Relaxed structures: P63/mmc Nd(0001) on R-3m RbErO2(0001)

13 cells of Nd(0001) on 16 of RbErO2(0001), with [2-750] along [1-210]; the film is strained by +2.9% and +2.9% in the plane and −3.3% along its normal. The learned potential PET-MAD placed the film on the substrate, for up to three pairs of terminations. DFT then relaxed up to 6 Å on each side of the interface, with the rest of the substrate held and the rest of the film rigid, and the same atoms of each slab alone.

The interface (Er48Nd52O96Rb48), relaxed in r2SCAN+rVV10:
244
Lattice="-13.699 0 0 6.8495 -11.8637 0 0 0 44.8" pbc="T T F"
Rb -5.265 -8.973 6.507
Rb 1.585 -8.973 6.507
Rb -6.977 -6.007 6.507
Rb -0.128 -6.007 6.507
Rb -8.69 -3.042 6.507
Rb -1.84 -3.042 6.507
Rb -10.402 -0.076 6.507
Rb -3.553 -0.076 6.507
O -3.491 -9.922 8.352
O 3.359 -9.922 8.352
O -5.203 -6.956 8.352
O 1.646 -6.956 8.352
O -6.916 -3.99 8.352
O -0.066 -3.99 8.352
O -8.628 -1.024 8.352
O -1.778 -1.024 8.352
O -6.809 -9.859 8.459
O 0.041 -9.859 8.459
O -8.521 -6.893 8.459
O -1.671 -6.893 8.459
O -10.233 -3.927 8.459
O -3.384 -3.927 8.459
O -11.946 -0.961 8.459
O -5.096 -0.961 8.459
Er -1.707 -10.869 9.457
Er 5.143 -10.869 9.457
Er -3.419 -7.903 9.457
Er 3.43 -7.903 9.457
Er -5.132 -4.937 9.457
Er 1.718 -4.937 9.457
Er -6.844 -1.972 9.457
Er 0.005 -1.972 9.457
Er -5.152 -10.881 9.604
Er 1.698 -10.881 9.604
Er -6.864 -7.915 9.604
Er -0.014 -7.915 9.604
Er -8.576 -4.949 9.604
Er -1.727 -4.949 9.604
Er -10.289 -1.983 9.604
Er -3.439 -1.983 9.604
O -3.403 -11.847 10.74
O 3.446 -11.847 10.74
O -5.116 -8.881 10.74
O -1.751 -8.917 10.687
O 1.734 -8.881 10.74
O 5.099 -8.917 10.687
O -3.463 -5.951 10.687
O 3.386 -5.951 10.687
O -6.828 -5.916 10.74
O 0.021 -5.916 10.74
O -5.175 -2.985 10.687
O 1.674 -2.985 10.687
O -8.541 -2.95 10.74
O -1.691 -2.95 10.74
O -6.888 -0.019 10.687
O -0.038 -0.019 10.687
Rb -6.849 -9.886 12.79
Rb -3.425 -9.886 12.79
Rb 0 -9.886 12.79
Rb 3.425 -9.886 12.79
Rb -8.562 -6.92 12.79
Rb -5.137 -6.92 12.79
Rb -1.712 -6.92 12.79
Rb 1.712 -6.92 12.79
Rb -10.274 -3.955 12.79
Rb -6.849 -3.955 12.79
Rb -3.425 -3.955 12.79
Rb 0 -3.955 12.79
Rb -11.987 -0.989 12.79
Rb -8.562 -0.989 12.79
Rb -5.137 -0.989 12.79
Rb -1.712 -0.989 12.79
O -5.137 -10.875 14.893
O -1.712 -10.875 14.893
O 1.712 -10.875 14.893
O 5.137 -10.875 14.893
O -6.849 -7.909 14.893
O -3.425 -7.909 14.893
O 0 -7.909 14.893
O 3.425 -7.909 14.893
O -8.562 -4.943 14.893
O -5.137 -4.943 14.893
O -1.712 -4.943 14.893
O 1.712 -4.943 14.893
O -10.274 -1.977 14.893
O -6.849 -1.977 14.893
O -3.425 -1.977 14.893
O 0 -1.977 14.893
Er -5.137 -8.898 16.023
Er -1.712 -8.898 16.023
Er 1.712 -8.898 16.023
Er 5.137 -8.898 16.023
Er -6.849 -5.932 16.023
Er -3.425 -5.932 16.023
Er 0 -5.932 16.023
Er 3.425 -5.932 16.023
Er -8.562 -2.966 16.023
Er -5.137 -2.966 16.023
Er -1.712 -2.966 16.023
Er 1.712 -2.966 16.023
Er -10.274 0 16.023
Er -6.849 0 16.023
Er -3.425 0 16.023
Er 0 0 16.023
O -6.849 -9.886 17.154
O -3.425 -9.886 17.154
O 0 -9.886 17.154
O 3.425 -9.886 17.154
O -8.562 -6.92 17.154
O -5.137 -6.92 17.154
O -1.712 -6.92 17.154
O 1.712 -6.92 17.154
O -10.274 -3.955 17.154
O -6.849 -3.955 17.154
O -3.425 -3.955 17.154
O 0 -3.955 17.154
O -11.987 -0.989 17.154
O -8.562 -0.989 17.154
O -5.137 -0.989 17.154
O -1.712 -0.989 17.154
Rb -5.137 -10.875 19.257
Rb -1.712 -10.875 19.257
Rb 1.712 -10.875 19.257
Rb 5.137 -10.875 19.257
Rb -6.849 -7.909 19.257
Rb -3.425 -7.909 19.257
Rb 0 -7.909 19.257
Rb 3.425 -7.909 19.257
Rb -8.562 -4.943 19.257
Rb -5.137 -4.943 19.257
Rb -1.712 -4.943 19.257
Rb 1.712 -4.943 19.257
Rb -10.274 -1.977 19.257
Rb -6.849 -1.977 19.257
Rb -3.425 -1.977 19.257
Rb 0 -1.977 19.257
O -5.163 -8.913 21.318
O 1.686 -8.913 21.318
O -6.876 -5.947 21.317
O -0.027 -5.947 21.319
O -8.588 -2.981 21.317
O -1.739 -2.981 21.318
O -10.301 -0.015 21.318
O -3.451 -0.015 21.318
O -6.816 -11.845 21.373
O 0.033 -11.844 21.372
O -8.529 -8.879 21.372
O -1.679 -8.878 21.373
O -10.241 -5.913 21.371
O -3.391 -5.913 21.373
O -11.954 -2.946 21.372
O -5.104 -2.947 21.371
Er -3.416 -9.881 22.42
Er 3.434 -9.882 22.42
Er -5.128 -6.915 22.42
Er 1.722 -6.915 22.419
Er -6.84 -3.949 22.419
Er 0.009 -3.949 22.42
Er -8.553 -0.983 22.419
Er -1.703 -0.984 22.42
Er -6.862 -9.894 22.56
Er -0.012 -9.893 22.559
Er -8.575 -6.928 22.558
Er -1.724 -6.927 22.563
Er -10.286 -3.961 22.558
Er -3.437 -3.962 22.559
Er -11.999 -0.996 22.561
Er -5.149 -0.996 22.558
O -1.759 -10.902 23.527
O 5.09 -10.903 23.527
O -3.473 -7.937 23.529
O 3.378 -7.936 23.526
O -5.185 -4.971 23.527
O 1.667 -4.97 23.525
O -6.896 -2.005 23.525
O -0.047 -2.006 23.529
O -5.074 -10.839 23.63
O 1.774 -10.839 23.629
O -6.788 -7.873 23.628
O 0.064 -7.872 23.631
O -8.5 -4.907 23.627
O -1.649 -4.907 23.63
O -10.211 -1.941 23.629
O -3.364 -1.942 23.628
Rb -3.308 -11.792 25.479
Rb 3.538 -11.803 25.476
Rb -5.024 -8.83 25.478
Rb 1.828 -8.836 25.477
Rb -6.74 -5.865 25.474
Rb 0.133 -5.857 25.48
Rb -8.445 -2.895 25.475
Rb -1.605 -2.906 25.478
Nd -1.505 -8.661 29.612
Nd -4.148 -5.921 29.629
Nd -10.452 -4.091 29.638
Nd 0.598 -1.36 29.612
Nd 1.145 -11.383 29.664
Nd 4.804 -10.48 29.662
Nd -5.171 -9.544 29.739
Nd 2.174 -7.733 29.722
Nd -7.807 -6.812 29.698
Nd -0.441 -4.98 29.744
Nd -6.786 -3.18 29.696
Nd -3.064 -2.241 29.724
Nd -9.408 -0.424 29.741
Nd -6.777 -11.087 32.463
Nd -3.073 -10.15 32.499
Nd 0.59 -9.252 32.475
Nd 4.297 -8.344 32.478
Nd -5.715 -7.409 32.497
Nd -2.039 -6.522 32.461
Nd 1.668 -5.593 32.496
Nd -8.364 -4.683 32.484
Nd -4.664 -3.786 32.469
Nd -0.969 -2.846 32.497
Nd -11.001 -1.956 32.469
Nd -7.289 -1.038 32.487
Nd -3.616 -0.111 32.492
Nd 1.125 -11.354 35.485
Nd 4.813 -10.441 35.485
Nd -5.198 -9.529 35.485
Nd -1.51 -8.616 35.485
Nd 2.179 -7.703 35.485
Nd -7.832 -6.791 35.485
Nd -4.144 -5.878 35.485
Nd -0.456 -4.966 35.485
Nd -10.467 -4.053 35.485
Nd -6.779 -3.141 35.485
Nd -3.09 -2.228 35.485
Nd 0.598 -1.315 35.485
Nd -9.413 -0.403 35.485
Nd -4.673 -11.636 38.211
Nd -0.984 -10.723 38.211
Nd 2.704 -9.811 38.211
Nd -7.307 -8.898 38.211
Nd -3.619 -7.986 38.211
Nd 0.07 -7.073 38.211
Nd -9.941 -6.161 38.211
Nd -6.253 -5.248 38.211
Nd -2.565 -4.335 38.211
Nd 1.123 -3.423 38.211
Nd -8.888 -2.51 38.211
Nd -5.199 -1.597 38.211
Nd -1.511 -0.685 38.211

The strained slab of P63/mmc Nd(0001) alone (Nd52), relaxed in r2SCAN+rVV10:
52
Lattice="-13.699 0 0 6.8495 -11.8637 0 0 0 21.6" pbc="T T F"
Nd 1.135 -11.401 6.54
Nd 4.823 -10.488 6.54
Nd -5.188 -9.576 6.54
Nd -1.5 -8.663 6.54
Nd 2.189 -7.751 6.54
Nd -7.822 -6.838 6.54
Nd -4.134 -5.925 6.54
Nd -0.446 -5.013 6.54
Nd -10.457 -4.1 6.54
Nd -6.768 -3.188 6.54
Nd -3.08 -2.275 6.54
Nd 0.608 -1.363 6.54
Nd -9.403 -0.45 6.54
Nd -6.775 -11.09 9.348
Nd -3.087 -10.177 9.348
Nd 0.601 -9.265 9.348
Nd 4.289 -8.352 9.348
Nd -5.721 -7.44 9.348
Nd -2.033 -6.527 9.348
Nd 1.655 -5.614 9.348
Nd -8.356 -4.702 9.348
Nd -4.668 -3.789 9.348
Nd -0.98 -2.877 9.348
Nd -10.99 -1.964 9.348
Nd -7.302 -1.051 9.348
Nd -3.614 -0.139 9.348
Nd 1.13 -11.391 12.359
Nd 4.818 -10.479 12.359
Nd -5.193 -9.566 12.359
Nd -1.505 -8.653 12.359
Nd 2.183 -7.741 12.359
Nd -7.827 -6.828 12.359
Nd -4.139 -5.916 12.359
Nd -0.451 -5.003 12.359
Nd -10.462 -4.09 12.359
Nd -6.774 -3.178 12.359
Nd -3.085 -2.265 12.359
Nd 0.603 -1.353 12.359
Nd -9.408 -0.44 12.359
Nd -4.668 -11.673 15.084
Nd -0.98 -10.761 15.084
Nd 2.709 -9.848 15.084
Nd -7.302 -8.935 15.084
Nd -3.614 -8.023 15.084
Nd 0.074 -7.11 15.084
Nd -9.936 -6.198 15.084
Nd -6.248 -5.285 15.084
Nd -2.56 -4.373 15.084
Nd 1.128 -3.46 15.084
Nd -8.883 -2.547 15.084
Nd -5.195 -1.635 15.084
Nd -1.506 -0.722 15.084
